Relaxed point defects in PtO2 (P-3m1)

Each is one defect in a periodic cell, named by the atoms that it adds and removes. Nearby atoms may have rearranged, and its site needn't be the most stable one. Unless it was free, the lattice is the bulk crystal's, which may come from another functional.

O in place of one Pt atom (O49Pt23, charge -3, atomic moments summing to 0.9 μB), loosely relaxed in r2SCAN+rVV10:
72
Lattice="6.2442 0 -8.0486 -3.1221 5.4076 -8.0486 3.1221 5.4076 8.0486" pbc="T T T"
Pt 4.68 2.703 -12.067
Pt 3.124 5.406 -12.11
O 1.567 4.512 -11.158
O 3.127 7.202 -11.162
O 4.672 4.508 -11.146
O 3.101 3.612 -8.977
O 1.579 6.318 -8.972
O 4.681 6.292 -8.97
Pt 1.565 2.7 -8.021
Pt 4.702 2.665 -8.036
Pt -0.028 5.407 -8.023
Pt 3.121 5.398 -8.014
Pt 6.244 5.402 -8.027
Pt 1.557 8.108 -8.019
Pt 4.674 8.136 -7.998
O 3.13 1.796 -7.079
O 6.244 1.903 -7.057
O 1.564 4.486 -7.062
O 4.697 4.507 -7.071
O -0.01 7.205 -7.078
O 3.106 7.199 -7.057
O 6.247 7.214 -7.08
O -1.437 4.447 -7.029
O 4.561 9.858 -7.03
O 4.683 0.907 -4.987
O 0.011 3.586 -4.952
O 3.121 3.603 -4.957
O 6.257 3.627 -4.978
O -1.549 6.303 -4.982
O 1.556 6.299 -4.962
O 4.678 6.312 -4.965
O 3.099 9.015 -4.978
O 6.246 9.004 -4.979
Pt 1.566 2.698 -4.003
Pt 4.692 2.704 -4.045
Pt -0.002 5.399 -4.03
Pt 3.121 5.406 -4.023
Pt 6.243 5.412 -4.021
Pt 1.558 8.11 -4.026
Pt 4.678 8.117 -4.043
O -0.001 1.805 -3.065
O 3.156 1.796 -3.089
O 1.563 4.504 -3.079
O 4.687 4.504 -3.091
O 7.79 4.494 -3.089
O -0.014 7.193 -3.09
O 3.12 7.213 -3.094
O 6.225 7.232 -3.087
O 1.578 9.906 -3.088
O 1.758 0.999 -1.019
O 7.607 6.408 -1.022
O 0 8.915 -1.009
O 0.002 10.323 -0.998
O -0.001 3.598 -0.936
O 3.144 3.61 -0.931
O 6.236 3.603 -0.917
O 1.559 6.293 -0.927
O 4.666 6.319 -0.928
O 3.131 9.014 -0.919
Pt 1.542 2.666 0.012
Pt 3.122 5.399 0.027
Pt 6.271 5.406 0.023
Pt 1.571 8.137 0.047
O 1.55 4.509 0.973
O 4.676 4.49 0.983
O 3.137 7.199 0.985
O 3.122 3.616 3.092
O 1.569 6.309 3.102
O 4.674 6.309 3.101
Pt 1.561 2.702 4.006
Pt 3.122 5.408 4.05
Pt 6.249 5.408 4.011

O in place of one Pt atom (O49Pt23, charge +1, atomic moments summing to 0.9 μB), loosely relaxed in r2SCAN+rVV10:
72
Lattice="6.2442 0 -8.0486 -3.1221 5.4076 -8.0486 3.1221 5.4076 8.0486" pbc="T T T"
Pt 3.123 5.411 -12.088
O 1.565 4.509 -11.145
O 4.678 4.508 -11.139
O 3.122 7.207 -11.141
O 3.119 3.569 -8.973
O 1.561 6.297 -8.97
O 4.689 6.3 -8.993
Pt 4.705 2.644 -8.053
Pt 3.128 5.381 -8.056
Pt -0.017 5.396 -8.048
Pt 1.553 8.091 -8.037
Pt 4.66 8.117 -8.037
O 3.128 1.779 -7.084
O 6.244 2.003 -7.056
O -1.402 4.434 -7.075
O 1.563 4.482 -7.114
O 4.702 4.474 -7.142
O -0.006 7.187 -7.083
O 3.131 7.182 -7.119
O 6.244 7.201 -7.122
O 4.522 9.841 -7.075
O 4.683 0.907 -4.973
O 0.003 3.611 -4.958
O 3.126 3.612 -4.969
O 6.248 3.619 -4.956
O -1.555 6.314 -4.966
O 1.56 6.311 -4.964
O 4.685 6.309 -4.964
O 3.118 9.017 -4.968
O 6.245 9.013 -4.973
Pt 3.123 0.003 -4.032
Pt -1.561 2.708 -4.027
Pt 1.563 2.707 -4.028
Pt 4.686 2.708 -4.031
Pt 0 5.412 -4.019
Pt 3.122 5.411 -4.026
Pt 6.244 5.411 -4.019
Pt 1.561 8.115 -4.028
Pt 4.682 8.116 -4.032
O 0.003 1.806 -3.087
O 3.13 1.806 -3.101
O 1.566 4.506 -3.085
O 4.681 4.508 -3.085
O 7.806 4.508 -3.08
O -0.001 7.22 -3.079
O 3.123 7.213 -3.089
O 6.239 7.22 -3.096
O 1.563 9.914 -3.086
O 1.763 0.988 -1
O -0.001 3.574 -0.973
O 7.602 6.396 -1.001
O 3.124 3.568 -0.925
O 6.225 3.591 -0.946
O 1.553 6.3 -0.944
O 4.682 6.297 -0.922
O 3.141 8.999 -0.946
O 0 9.117 -0.849
O 0 10.414 -0.325
Pt 1.539 2.644 -0.004
Pt 0 5.391 -0.023
Pt 3.115 5.38 -0.008
Pt 6.26 5.395 0
Pt 1.584 8.117 0.012
Pt 4.69 8.091 0.012
O 1.542 4.474 0.906
O 4.68 4.482 0.935
O 3.113 7.182 0.93
O 3.119 3.612 3.084
O 1.561 6.31 3.088
O 4.68 6.312 3.081
Pt 1.561 2.708 4.022
Pt 3.123 5.412 4.027

Pt in place of one O atom (O47Pt25, charge +2), loosely relaxed in r2SCAN+rVV10:
72
Lattice="6.2442 0 -8.0486 -3.1221 5.4076 -8.0486 3.1221 5.4076 8.0486" pbc="T T T"
Pt 3.125 5.392 -11.989
Pt 4.703 8.123 -11.986
O 1.542 4.494 -11.124
O 4.708 4.492 -11.121
O 3.126 7.21 -11.053
O 3.041 3.651 -9.076
O 1.546 6.319 -9.026
O 4.687 6.283 -9.021
Pt 4.65 2.72 -8.076
Pt -0.007 5.41 -8.081
Pt 3.102 5.413 -8.098
Pt 4.689 8.085 -8.1
O 3.088 1.821 -7.16
O -1.561 4.462 -7.158
O 1.548 4.51 -7.156
O 4.648 4.521 -7.158
O 0.039 7.227 -7.158
O 6.247 7.189 -7.156
O 4.686 9.87 -7.159
O 3.126 7.205 -7.148
Pt 6.244 1.798 -6.474
O 0.004 3.605 -4.974
O 1.567 6.312 -4.973
O 4.686 6.312 -4.974
O 3.125 9.012 -4.975
O 4.73 0.932 -4.923
O 3.141 3.599 -4.944
O 6.248 3.556 -4.919
O -1.601 6.338 -4.922
O 6.247 9.033 -4.945
Pt -1.554 2.704 -4.032
Pt 1.562 2.703 -4.032
Pt 0.016 5.402 -4.032
Pt 3.128 5.414 -4.031
Pt 6.249 5.422 -4.031
Pt 1.569 8.11 -4.031
Pt 4.683 8.112 -4.031
Pt 4.671 2.715 -3.938
O 0.004 1.804 -3.1
O 3.101 1.791 -3.071
O 1.558 4.509 -3.098
O 4.686 4.533 -3.072
O 7.813 4.534 -3.068
O 0.028 7.197 -3.076
O 3.127 7.21 -3.099
O 6.249 7.202 -3.098
O 1.571 9.92 -3.099
O 6.266 3.615 -0.98
O 3.206 3.653 -1.028
O 1.564 6.284 -0.973
O 4.699 6.322 -0.98
O 0.004 8.915 -1.027
O 3.102 9.02 -0.981
O 1.535 0.916 -0.91
O 0.003 3.573 -0.902
O 7.832 6.325 -0.913
Pt 4.706 2.717 -0.051
Pt 1.559 8.086 -0.052
Pt 4.664 8.125 -0.052
Pt 1.599 2.719 -0.026
Pt 0.003 5.393 -0.025
Pt 3.147 5.413 -0.05
Pt 6.252 5.411 -0.033
Pt 0.001 10.774 -0.029
O 1.601 4.52 0.891
O 4.7 4.511 0.893
O 3.122 7.206 0.899
O 3.11 3.6 3.104
O 1.568 6.313 3.074
O 4.682 6.315 3.073
Pt 3.125 5.414 4.016
Pt 6.235 5.402 4.014

Pt in place of one O atom (O47Pt25, charge +1, atomic moments summing to 1 μB), loosely relaxed in r2SCAN+rVV10:
72
Lattice="6.2442 0 -8.0486 -3.1221 5.4076 -8.0486 3.1221 5.4076 8.0486" pbc="T T T"
Pt 3.125 5.39 -11.981
Pt 4.704 8.122 -11.98
O 1.539 4.494 -11.118
O 4.71 4.489 -11.114
O 3.127 7.209 -11.044
O 3.042 3.65 -9.091
O 1.546 6.317 -9.036
O 4.687 6.285 -9.029
Pt 4.647 2.723 -8.078
Pt -0.006 5.409 -8.085
Pt 3.102 5.412 -8.103
Pt 4.687 8.087 -8.104
O 3.088 1.82 -7.157
O -1.56 4.462 -7.158
O 1.551 4.51 -7.156
O 4.65 4.523 -7.156
O 0.039 7.226 -7.157
O 6.246 7.192 -7.159
O 4.684 9.871 -7.158
O 3.126 7.207 -7.144
Pt 6.245 1.798 -6.477
O 0.004 3.605 -4.975
O 1.566 6.312 -4.972
O 4.686 6.312 -4.97
O 3.125 9.013 -4.973
O 4.733 0.932 -4.914
O 3.144 3.599 -4.941
O 6.248 3.554 -4.911
O -1.604 6.338 -4.915
O 6.247 9.034 -4.942
Pt -1.553 2.704 -4.031
Pt 1.562 2.702 -4.031
Pt 0.014 5.401 -4.03
Pt 3.128 5.413 -4.027
Pt 6.249 5.422 -4.028
Pt 1.568 8.109 -4.028
Pt 4.683 8.112 -4.027
Pt 4.671 2.715 -3.93
O 0.004 1.804 -3.098
O 3.099 1.791 -3.065
O 1.557 4.509 -3.095
O 4.688 4.536 -3.066
O 7.814 4.535 -3.063
O 0.029 7.194 -3.069
O 3.126 7.211 -3.094
O 6.251 7.203 -3.094
O 1.57 9.921 -3.096
O 6.265 3.615 -0.988
O 3.205 3.652 -1.042
O 1.564 6.285 -0.981
O 4.699 6.321 -0.988
O 0.003 8.917 -1.037
O 3.103 9.019 -0.989
O 1.534 0.915 -0.918
O 0.003 3.573 -0.909
O 7.833 6.325 -0.919
Pt 4.704 2.715 -0.056
Pt 3.146 5.413 -0.054
Pt 1.561 8.087 -0.056
Pt 4.665 8.123 -0.056
Pt 1.602 2.722 -0.028
Pt 0.003 5.395 -0.03
Pt 6.252 5.411 -0.037
Pt 0.001 10.772 -0.03
O 1.599 4.522 0.893
O 4.697 4.509 0.893
O 3.122 7.207 0.904
O 3.109 3.597 3.107
O 1.567 6.312 3.074
O 4.683 6.314 3.072
Pt 3.125 5.414 4.018
Pt 6.235 5.403 4.017
